Relaxed structures: R-3m NaN3(01-12) on P63/mmc BN(0001)

3 cells of NaN3(01-12) on 11 of BN(0001), with [20-2-1] along [5-4-10]; the film is strained by +2.6% and −0.5% in the plane and −0.2% along its normal. The learned potential PET-MAD placed the film on the substrate, for up to three pairs of terminations. DFT then relaxed up to 6 Å on each side of the interface, with the rest of the substrate held and the rest of the film rigid, and the same atoms of each slab alone.

The interface (66 B, 129 N and 21 Na atoms), relaxed in r2SCAN+rVV10:
216
Lattice="-1.2511 6.5011 0 -8.758 -2.1671 0 0 0 50.4" pbc="T T F"
N -7.49 -1.444 6.619
B -8.741 -0.722 6.619
B -6.239 -0.722 6.619
B -3.737 -0.722 6.619
N -8.742 0.723 6.619
N -6.239 0.723 6.619
N -3.737 0.723 6.619
N -1.235 0.723 6.619
B -7.49 1.445 6.619
B -4.988 1.445 6.619
B -2.486 1.445 6.619
N -7.49 2.89 6.619
N -4.988 2.89 6.619
N -2.486 2.89 6.619
B -8.741 3.612 6.619
B -6.239 3.612 6.619
B -3.737 3.612 6.619
B -1.234 3.612 6.619
N -6.239 5.057 6.619
N -3.737 5.057 6.619
N -1.235 5.057 6.619
B -2.486 5.779 6.619
B -7.516 -1.454 9.942
N -8.768 -0.731 9.942
N -6.265 -0.731 9.942
N -3.763 -0.732 9.942
B -8.768 0.713 9.942
B -6.265 0.713 9.942
B -3.763 0.713 9.942
B -1.261 0.713 9.942
N -7.517 1.436 9.942
N -5.014 1.436 9.942
N -2.512 1.436 9.942
B -7.516 2.88 9.942
B -5.014 2.88 9.942
B -2.512 2.88 9.942
N -8.768 3.603 9.942
N -6.266 3.603 9.942
N -3.763 3.603 9.942
N -1.261 3.603 9.942
B -6.265 5.047 9.942
B -3.763 5.047 9.942
B -1.261 5.047 9.942
N -2.512 5.77 9.942
N -7.507 -1.445 13.311
B -8.758 -0.722 13.311
B -6.256 -0.722 13.311
B -3.753 -0.722 13.311
N -8.758 0.722 13.311
N -6.256 0.722 13.311
N -3.753 0.722 13.311
N -1.251 0.722 13.311
B -7.507 1.445 13.311
B -5.005 1.445 13.311
B -2.502 1.445 13.311
N -7.507 2.889 13.311
N -5.005 2.889 13.311
N -2.502 2.889 13.311
B -8.758 3.612 13.311
B -6.256 3.612 13.311
B -3.753 3.612 13.311
B -1.251 3.612 13.311
N -6.256 5.056 13.311
N -3.753 5.056 13.311
N -1.251 5.056 13.311
B -2.502 5.779 13.311
B -7.507 -1.445 16.547
N -8.758 -0.722 16.547
N -6.256 -0.722 16.547
N -3.753 -0.722 16.547
B -8.758 0.722 16.547
B -6.256 0.722 16.547
B -3.753 0.722 16.547
B -1.251 0.722 16.547
N -7.507 1.445 16.547
N -5.005 1.445 16.547
N -2.502 1.445 16.547
B -7.507 2.889 16.547
B -5.005 2.889 16.547
B -2.502 2.889 16.547
N -8.758 3.612 16.547
N -6.256 3.612 16.547
N -3.753 3.612 16.547
N -1.251 3.612 16.547
B -6.256 5.056 16.547
B -3.753 5.056 16.547
B -1.251 5.056 16.547
N -2.502 5.779 16.547
N -7.534 -1.446 19.898
B -8.785 -0.724 19.899
B -6.283 -0.724 19.898
B -3.781 -0.724 19.899
N -8.785 0.721 19.9
N -6.283 0.721 19.9
N -3.781 0.721 19.898
N -1.278 0.721 19.899
B -7.534 1.443 19.899
B -5.032 1.443 19.898
B -2.53 1.444 19.899
N -7.534 2.888 19.899
N -5.032 2.888 19.899
N -2.53 2.888 19.898
B -8.785 3.61 19.898
B -6.283 3.61 19.899
B -3.781 3.61 19.898
B -1.279 3.61 19.898
N -6.283 5.055 19.899
N -3.781 5.055 19.9
N -1.279 5.055 19.899
B -2.53 5.778 19.898
N -3.843 -0.73 23.249
B -8.848 0.715 23.241
B -3.841 0.717 23.247
B -1.34 0.718 23.25
N -2.591 1.437 23.223
B -7.596 2.885 23.247
B -2.589 2.88 23.247
N -6.345 3.605 23.222
N -1.339 3.606 23.245
B -6.344 5.047 23.232
B -7.595 -1.451 23.267
N -8.847 -0.728 23.251
N -6.342 -0.727 23.261
B -6.342 0.717 23.268
N -7.596 1.438 23.272
N -5.092 1.44 23.272
B -5.094 2.885 23.262
N -8.846 3.606 23.253
N -3.84 3.607 23.27
B -3.842 5.051 23.256
B -1.337 5.051 23.26
N -2.59 5.773 23.277
N -7.534 -1.48 26.277
N -2.11 2.153 26.308
N -5.443 3.575 26.317
Na -5.234 -0.757 26.485
Na -8.564 0.686 26.492
N -2.518 1.076 26.496
N -5.852 2.499 26.514
N -9.189 3.946 26.483
Na -3.151 4.311 26.485
N -2.931 -0.012 26.682
N -6.264 1.412 26.71
N -9.597 2.859 26.684
N -5.369 -1.056 28.938
N -8.702 0.387 28.943
N -3.283 4.006 28.941
Na -3.04 -0.304 29.23
Na -6.373 1.136 29.237
Na -0.952 4.746 29.23
N -0.323 1.5 29.286
N -3.659 2.952 29.286
N -6.996 4.392 29.285
N -0.702 0.443 29.629
N -4.036 1.894 29.631
N -7.374 3.334 29.632
N -3.268 -0.724 31.646
N -6.604 0.721 31.646
N -1.183 4.333 31.646
N -6.88 -0.333 32.095
Na -0.834 0.028 32.094
Na -4.17 1.472 32.094
Na -7.507 2.917 32.094
N -1.458 3.279 32.095
N -4.794 4.723 32.095
N -7.155 -1.388 32.544
N -1.733 2.224 32.544
N -5.07 3.669 32.544
N -4.499 1.06 34.491
N -7.835 2.505 34.491
N -2.413 6.116 34.491
Na -7.486 -1.801 34.939
N -4.774 0.005 34.941
N -8.11 1.45 34.941
Na -2.064 1.811 34.939
Na -5.401 3.256 34.939
N -2.689 5.062 34.941
N -5.049 -1.049 35.39
N -8.386 0.396 35.39
N -2.964 4.008 35.39
N -2.393 1.399 37.337
N -5.729 2.843 37.337
N -9.066 4.288 37.337
Na -8.717 -0.017 37.785
N -2.668 0.344 37.786
N -6.005 1.789 37.786
N -9.341 3.234 37.786
Na -3.295 3.594 37.785
Na -6.631 5.039 37.785
N -2.943 -0.71 38.235
N -6.28 0.735 38.235
N -0.858 4.346 38.235
N -8.855 -0.481 40.228
N -3.433 3.131 40.228
N -6.77 4.575 40.228
N -0.466 0.639 40.608
N -3.802 2.084 40.608
N -7.139 3.529 40.608
Na -6.511 0.277 40.658
Na -1.089 3.888 40.658
Na -4.426 5.333 40.658
N -4.171 1.039 40.983
N -7.507 2.483 40.983
N -2.085 6.095 40.983
N -6.635 -0.061 43.177
N -1.213 3.551 43.177
N -4.55 4.996 43.177
Na -4.312 0.691 43.42
Na -7.648 2.136 43.42
Na -2.227 5.748 43.42
N -7.033 -1.134 43.458
N -1.611 2.478 43.458
N -4.947 3.922 43.458
N -2.002 1.414 43.734
N -5.339 2.859 43.734
N -8.675 4.304 43.734

The strained slab of R-3m NaN3(01-12) alone (63 N and 21 Na atoms), relaxed in r2SCAN+rVV10:
84
Lattice="-1.2511 6.5011 0 -8.758 -2.1671 0 0 0 30.72" pbc="T T F"
N -7.554 -1.447 6.59
N -2.132 2.164 6.593
N -5.469 3.609 6.59
Na -5.247 -0.728 6.898
Na -8.584 0.716 6.9
N -2.528 1.098 6.857
N -5.864 2.543 6.855
N -9.2 3.988 6.856
Na -3.162 4.328 6.9
N -2.927 0.02 7.121
N -6.263 1.466 7.121
N -9.6 2.91 7.122
N -5.383 -1.06 9.319
N -8.719 0.385 9.321
N -3.298 3.997 9.321
Na -3.045 -0.305 9.648
Na -6.38 1.14 9.648
Na -0.959 4.752 9.648
N -0.33 1.503 9.69
N -3.666 2.948 9.69
N -7.003 4.393 9.69
N -0.699 0.451 10.059
N -4.035 1.896 10.059
N -7.372 3.341 10.059
N -3.276 -0.754 12.065
N -6.612 0.691 12.065
N -1.191 4.302 12.065
N -6.887 -0.364 12.514
Na -0.842 -0.003 12.513
Na -4.178 1.442 12.513
Na -7.514 2.886 12.513
N -1.466 3.248 12.514
N -4.802 4.693 12.514
N -7.163 -1.418 12.963
N -1.741 2.194 12.963
N -5.077 3.639 12.963
N -4.506 1.029 14.91
N -7.843 2.474 14.91
N -2.421 6.086 14.91
Na -7.494 -1.831 15.358
N -4.782 -0.025 15.359
N -8.118 1.42 15.359
Na -2.072 1.78 15.358
Na -5.409 3.225 15.358
N -2.696 5.032 15.359
N -5.057 -1.079 15.809
N -8.393 0.365 15.809
N -2.972 3.977 15.809
N -2.401 1.368 17.756
N -5.737 2.813 17.756
N -9.073 4.258 17.756
Na -8.725 -0.048 18.204
N -2.676 0.314 18.205
N -6.012 1.758 18.205
N -9.349 3.203 18.205
Na -3.303 3.564 18.204
Na -6.639 5.009 18.204
N -6.287 0.704 18.654
N -0.866 4.316 18.654
N -4.202 5.761 18.654
N -8.863 -0.512 20.647
N -3.441 3.1 20.647
N -6.777 4.545 20.647
N -0.474 0.609 21.026
N -3.81 2.053 21.026
N -7.146 3.498 21.026
Na -6.519 0.246 21.077
Na -1.097 3.858 21.077
Na -4.434 5.303 21.077
N -4.178 1.008 21.401
N -7.515 2.453 21.401
N -2.093 6.064 21.401
N -6.643 -0.091 23.596
N -1.221 3.521 23.596
N -4.557 4.965 23.596
Na -4.32 0.661 23.839
Na -7.656 2.106 23.839
Na -2.235 5.717 23.839
N -7.04 -1.165 23.877
N -1.619 2.447 23.877
N -4.955 3.892 23.877
N -2.01 1.384 24.153
N -5.346 2.829 24.153
N -8.683 4.273 24.153
